Relaxed crystal structures

Zr2O3S (P4/nmm), relaxed in r2SCAN:
{"group": "P4/nmm", "origin": 2, "cell": {"a": 3.599, "c": 11.47}, "sites": [["Zr", "2c", 0.25, 0.25, 0.1109], ["Zr", "2c", 0.25, 0.25, 0.669], ["O", "2a", 0.75, 0.25, 0], ["O", "4f", 0.75, 0.25, 0.2212], ["S", "2c", 0.25, 0.25, 0.4284]]}

Zr2O3S (Pcca), relaxed in r2SCAN:
{"group": "Pcca", "cell": {"a": 5.088, "b": 11.479, "c": 5.108}, "sites": [["Zr", "4c", 0, 0.1115, 0.25], ["Zr", "4c", 0, 0.6688, 0.25], ["S", "4c", 0, 0.4284, 0.25], ["O", "4d", 0.25, 0, 0.0325], ["O", "8f", 0.2476, 0.2212, 0.9826]]}

HfZrO3S (P21/c), relaxed in r2SCAN:
{"group": "P2_1/c", "cell": {"a": 11.514, "b": 5.094, "c": 5.211, "beta": 93.7}, "sites": [["Hf", "4e", 0.1202, 0.0271, 0.19], ["Zr", "4e", 0.3321, 0.5084, 0.2261], ["S", "4e", 0.4289, -0.0035, 0.2398], ["O", "4e", 0.018, 0.2841, 0.3814], ["O", "4e", 0.2147, 0.7418, 0.4387], ["O", "4e", 0.2311, 0.2599, 0.9731]]}

Zr2O3S (Pca21), relaxed in r2SCAN:
{"group": "Pca2_1", "cell": {"a": 5.184, "b": 11.487, "c": 5.098}, "sites": [["Zr", "4a", 0.0204, 0.1183, 0.2524], ["Zr", "4a", 0.5068, 0.3319, 0.25], ["S", "4a", -0.0052, 0.4289, 0.2503], ["O", "4a", 0.3585, 0.0266, 0.097], ["O", "4a", 0.2294, 0.23, -0.0043], ["O", "4a", 0.7374, 0.216, 0.0082]]}

Zr2O3S (Pcca), relaxed in r2SCAN:
{"group": "Pcca", "cell": {"a": 5.09, "b": 22.936, "c": 5.135}, "sites": [["Zr", "4c", 0, 0.0557, 0.25], ["Zr", "4c", 0, 0.8327, 0.25], ["Zr", "4c", 0, 0.2771, 0.25], ["Zr", "4c", 0, 0.5543, 0.25], ["S", "4c", 0, 0.6744, 0.25], ["S", "4c", 0, 0.3971, 0.25], ["O", "4d", 0.25, 0, 0.0476], ["O", "8f", 0.2568, 0.1117, 0.9567], ["O", "8f", 0.2439, 0.2219, 0.0219], ["O", "4e", 0.25, 0.5, 0]]}

HfZr3O6S2 (Pcca), relaxed in r2SCAN:
{"group": "Pcca", "cell": {"a": 5.081, "b": 22.911, "c": 5.13}, "sites": [["Hf", "4c", 0, 0.0553, 0.25], ["Zr", "4c", 0, 0.8334, 0.25], ["Zr", "4c", 0, 0.2766, 0.25], ["Zr", "4c", 0, 0.5544, 0.25], ["S", "4c", 0, 0.6749, 0.25], ["S", "4c", 0, 0.3969, 0.25], ["O", "4d", 0.25, 0, 0.0499], ["O", "8f", 0.2583, 0.1109, 0.9554], ["O", "8f", 0.2431, 0.2212, 0.0224], ["O", "4e", 0.25, 0.5, 0]]}

HfZr7O12S4 (P2221), relaxed in r2SCAN:
{"group": "P222_1", "cell": {"a": 5.132, "b": 22.923, "c": 5.085}, "sites": [["Hf", "2c", 0, 0.0554, 0.25], ["Zr", "2d", 0.5, 0.9445, 0.25], ["Zr", "2c", 0, 0.8331, 0.25], ["Zr", "2d", 0.5, 0.167, 0.25], ["Zr", "2c", 0, 0.2768, 0.25], ["Zr", "2d", 0.5, 0.7231, 0.25], ["Zr", "2c", 0, 0.5543, 0.25], ["Zr", "2d", 0.5, 0.4457, 0.25], ["S", "2c", 0, 0.6746, 0.25], ["S", "2d", 0.5, 0.3253, 0.25], ["S", "2c", 0, 0.397, 0.25], ["S", "2d", 0.5, 0.603, 0.25], ["O", "2a", 0.1999, 0, 0], ["O", "2a", 0.7027, 0, 0], ["O", "4e", 0.7066, 0.1113, 0.5067], ["O", "4e", 0.7948, 0.8888, 0.9917], ["O", "4e", 0.7722, 0.2216, 0.4937], ["O", "4e", 0.7278, 0.7785, 0.0066], ["O", "2b", 0.25, 0.5, 0], ["O", "2b", 0.75, 0.5, 0]]}

HfZr7O12S4 (P21), relaxed in r2SCAN:
{"group": "P2_1", "cell": {"a": 22.997, "b": 5.172, "c": 5.164, "beta": 94.01}, "sites": [["Hf", "2a", 0.0501, 0.5359, 0.0225], ["Zr", "2a", 0.0503, 0.9643, 0.5209], ["Zr", "2a", 0.1731, 0.0303, 0.8907], ["Zr", "2a", 0.1732, 0.4696, 0.3899], ["Zr", "2a", 0.2787, 0.5101, 0.9308], ["Zr", "2a", 0.2787, 0.9898, 0.4313], ["Zr", "2a", 0.4463, -0.0012, 0.9833], ["Zr", "2a", 0.4463, 0.5012, 0.4832], ["S", "2a", 0.3273, -0.0055, 0.9463], ["S", "2a", 0.3273, 0.5055, 0.4462], ["S", "2a", 0.3979, 0.498, 0.9684], ["S", "2a", 0.3979, 0.002, 0.4685], ["O", "2a", 0.011, 0.2589, 0.7624], ["O", "2a", 0.0109, 0.2424, 0.259], ["O", "2a", 0.0944, 0.8496, 0.8893], ["O", "2a", 0.0938, 0.6446, 0.3879], ["O", "2a", 0.1283, 0.3543, 0.022], ["O", "2a", 0.129, 0.1424, 0.5217], ["O", "2a", 0.2196, 0.7455, 0.1511], ["O", "2a", 0.2197, 0.754, 0.6509], ["O", "2a", 0.2297, 0.2626, 0.6727], ["O", "2a", 0.2296, 0.2375, 0.1726], ["O", "2a", 0.5, 0.25, 0.25], ["O", "2a", 0.5, 0.25, 0.75]]}

HfZr7O12S4 (P21), relaxed in r2SCAN:
{"group": "P2_1", "cell": {"a": 22.904, "b": 5.092, "c": 5.182, "beta": 90}, "sites": [["Hf", "2a", 0.0517, 0.246, 0.5287], ["Zr", "2a", 0.0521, 0.7461, 0.9716], ["Zr", "2a", 0.1703, 0.2522, 0.0221], ["Zr", "2a", 0.1703, 0.753, 0.4772], ["Zr", "2a", 0.2774, 0.2498, 0.5079], ["Zr", "2a", 0.2774, 0.7494, 0.992], ["Zr", "2a", 0.4459, 0.2503, -0.0009], ["Zr", "2a", 0.4459, 0.7503, 0.5008], ["S", "2a", 0.3261, 0.2501, 0.996], ["S", "2a", 0.3261, 0.7503, 0.5039], ["S", "2a", 0.3973, 0.2501, 0.4986], ["S", "2a", 0.3973, 0.75, 0.0013], ["O", "2a", 0.008, -0.0009, 0.2331], ["O", "2a", 0.0082, 0.4988, 0.2699], ["O", "2a", 0.0966, 0.0986, 0.859], ["O", "2a", 0.0969, 0.5949, 0.6356], ["O", "2a", 0.1253, 0.1061, 0.3625], ["O", "2a", 0.1264, 0.6073, 0.1325], ["O", "2a", 0.2266, 0.996, 0.2305], ["O", "2a", 0.2266, 0.4958, 0.2694], ["O", "2a", 0.219, 0.007, 0.7391], ["O", "2a", 0.2193, 0.5069, 0.7603], ["O", "2a", 0.5, 0.0002, 0.25], ["O", "2a", 0.5, 0.5002, 0.25]]}
